Relaxed structures: GaSb/Zn0.75Cd0.25Te on GaSb(110)

Each layer is strained to the substrate's lattice, and an alloy is one quasirandom cell.

Bulk Zn0.75Cd0.25Te, strained in its (110) plane (4 Cd, 16 Te and 12 Zn atoms), relaxed in r2SCAN+rVV10:
32
Lattice="8.6394 0 0 0 12.218 0 0 0 8.865" pbc="T T T"
Zn 4.346 0.04 1.124
Zn 8.615 0.047 1.123
Te 2.147 4.59 1.111
Te 6.493 4.56 1.124
Zn 4.338 6.084 1.129
Zn 8.623 6.086 1.125
Te 6.481 10.732 1.11
Te 2.162 10.823 1.207
Te 4.326 1.602 3.214
Te 0.001 7.691 3.202
Te 4.321 7.71 3.216
Te 8.623 1.51 3.316
Zn 2.131 3.042 3.27
Zn 6.5 3.042 3.275
Zn 2.151 9.199 3.263
Zn 6.491 9.206 3.274
Te 2.067 10.678 5.431
Cd 4.347 0.048 5.531
Zn 8.611 0.03 5.529
Te 2.16 4.382 5.542
Te 6.48 4.36 5.541
Cd 4.333 6.118 5.513
Cd 8.628 6.116 5.508
Te 6.57 10.585 5.547
Te 0.001 1.484 7.769
Zn 2.136 3.039 7.816
Zn 6.503 3.029 7.818
Cd 2.151 9.22 7.803
Zn 6.491 9.208 7.814
Te 4.319 1.575 7.872
Te 4.415 7.619 7.861
Te 8.545 7.599 7.864

A superlattice of the two layers (8 Cd, 32 Ga, 32 Sb, 32 Te and 24 Zn atoms), relaxed in r2SCAN:
128
Lattice="8.6394 0 0 0 12.218 0 0 0 35.0089" pbc="T T T"
Sb 2.156 4.599 1.028
Sb 6.496 4.57 1.063
Sb 6.483 10.735 1.058
Ga 4.347 0.041 1.233
Ga 8.625 0.037 1.181
Ga 4.338 6.077 1.172
Ga 8.634 6.088 1.207
Sb 2.168 10.812 1.18
Ga 2.167 3.164 3.247
Ga 6.483 9.256 3.246
Sb -0.001 1.644 3.271
Sb 4.335 1.649 3.307
Ga 6.488 3.168 3.289
Sb 0.006 7.731 3.27
Sb 4.327 7.716 3.251
Ga 2.17 9.253 3.294
Ga 0.006 0.082 5.414
Ga 4.324 0.083 5.434
Sb 2.164 4.674 5.423
Sb 6.487 4.687 5.444
Ga 0.008 6.206 5.43
Ga 4.322 6.204 5.424
Sb 6.484 10.771 5.419
Sb 2.167 10.771 5.454
Sb 0.006 1.612 7.578
Sb 4.327 1.616 7.587
Ga 2.165 3.142 7.584
Ga 6.487 3.143 7.592
Sb 0.007 7.729 7.59
Sb 4.325 7.728 7.587
Ga 2.166 9.253 7.611
Ga 6.486 9.254 7.589
Ga 0.004 0.091 9.745
Ga 4.325 0.09 9.743
Ga 0.004 6.195 9.742
Ga 4.324 6.194 9.742
Sb 2.163 4.667 9.75
Sb 6.485 4.667 9.754
Sb 2.165 10.784 9.76
Sb 6.484 10.781 9.751
Sb 0.004 1.612 11.908
Sb 4.324 1.618 11.894
Ga 2.163 3.142 11.917
Ga 6.486 3.14 11.916
Sb 0.005 7.727 11.893
Sb 4.323 7.726 11.897
Ga 2.164 9.254 11.914
Ga 6.484 9.254 11.914
Ga 0.001 6.209 14.048
Ga 0.002 0.102 14.08
Ga 4.321 0.103 14.05
Sb 2.16 4.68 14.072
Sb 6.482 4.682 14.065
Ga 4.321 6.208 14.055
Sb 2.163 10.789 14.065
Sb 6.48 10.789 14.074
Ga 2.161 9.16 16.137
Sb 4.32 1.569 16.232
Ga 2.159 3.072 16.17
Ga 6.478 3.072 16.155
Sb -0.001 7.664 16.236
Ga 6.476 9.162 16.156
Sb 8.637 1.571 16.271
Sb 4.317 7.656 16.25
Zn 4.317 6.106 18.334
Zn 8.631 6.104 18.304
Te 2.153 10.671 18.348
Zn 4.317 12.203 18.281
Zn 8.628 12.212 18.336
Te 2.147 4.552 18.43
Te 6.48 4.558 18.41
Te 6.474 10.664 18.397
Te 4.307 1.487 20.435
Zn 2.118 2.934 20.546
Zn 6.484 2.936 20.511
Te 4.315 7.637 20.494
Te 8.634 7.608 20.467
Zn 2.144 9.12 20.479
Te 8.616 1.401 20.574
Zn 6.486 9.121 20.555
Te 2.063 10.604 22.646
Te 2.154 4.293 22.8
Te 6.471 4.263 22.775
Cd 4.327 6.03 22.774
Cd 8.62 6.027 22.764
Te 6.565 10.51 22.811
Cd 4.343 12.195 22.781
Zn 8.608 12.169 22.789
Te 8.634 1.402 25.026
Cd 2.147 9.142 25.02
Te 4.312 1.492 25.128
Zn 6.496 2.946 25.061
Zn 2.13 2.956 25.073
Te 4.41 7.533 25.119
Te 8.542 7.514 25.117
Zn 6.486 9.12 25.066
Te 2.144 4.505 27.228
Te 6.49 4.474 27.234
Zn 8.619 6.005 27.247
Te 6.478 10.645 27.224
Zn 4.344 12.174 27.247
Zn 8.612 12.18 27.239
Zn 4.336 5.999 27.253
Te 2.159 10.734 27.299
Te 4.319 1.51 29.344
Te 4.32 7.622 29.34
Te 8.638 7.602 29.331
Te 8.616 1.424 29.43
Zn 2.123 2.954 29.379
Zn 6.491 2.958 29.387
Zn 2.15 9.114 29.356
Zn 6.488 9.122 29.384
Te 2.068 10.581 31.529
Te 2.159 4.287 31.646
Cd 4.331 6.02 31.632
Cd 8.627 6.022 31.638
Te 6.569 10.494 31.647
Zn 8.614 12.146 31.629
Te 6.479 4.264 31.655
Cd 4.345 12.174 31.667
Te 0.006 1.414 33.865
Te 4.321 1.516 34.011
Zn 2.131 3.015 33.963
Zn 6.517 3.006 33.981
Te 4.415 7.576 33.963
Te 8.55 7.553 33.988
Cd 2.154 9.222 33.967
Zn 6.493 9.2 33.968
